Relaxed structures: bilayer BiBr3

The layers stand free in vacuum.

One layer alone (2 Bi and 6 Br atoms), relaxed in r2SCAN+rVV10:
8
Lattice="7.1424 -0.0038 0 -3.5677 6.1876 0 0 0 25.92" pbc="T T F"
Br 5.319 1.081 14.511
Br 1.745 3.019 14.508
Br -1.717 5.148 14.511
Bi 2.972 1.022 16.171
Bi -0.598 3.086 16.171
Br 0.635 1.099 17.842
Br 4.205 3.013 17.838
Br 0.512 5.147 17.838
